Relaxed crystal structures

CdGa4Bi4S (R3m), relaxed in r2SCAN:
{"group": "R3m", "cell": {"a": 4.441, "c": 53.984}, "sites": [["Cd", "3a", 0, 0, 0], ["Ga", "3a", 0, 0, 0.1947], ["Ga", "3a", 0, 0, 0.3915], ["Ga", "3a", 0, 0, 0.5963], ["Ga", "3a", 0, 0, 0.793], ["Bi", "3a", 0, 0, 0.1437], ["Bi", "3a", 0, 0, 0.5453], ["Bi", "3a", 0, 0, 0.742], ["Bi", "3a", 0, 0, 0.9468], ["S", "3a", 0, 0, 0.3484]]}

ZnGa4P4S (R3m), relaxed in r2SCAN:
{"group": "R3m", "cell": {"a": 3.848, "c": 47.179}, "sites": [["Zn", "3a", 0, 0, 0], ["Ga", "3a", 0, 0, 0.1991], ["Ga", "3a", 0, 0, 0.3989], ["Ga", "3a", 0, 0, 0.599], ["Ga", "3a", 0, 0, 0.799], ["P", "3a", 0, 0, 0.0491], ["P", "3a", 0, 0, 0.2495], ["P", "3a", 0, 0, 0.4493], ["P", "3a", 0, 0, 0.8494], ["S", "3a", 0, 0, 0.648]]}
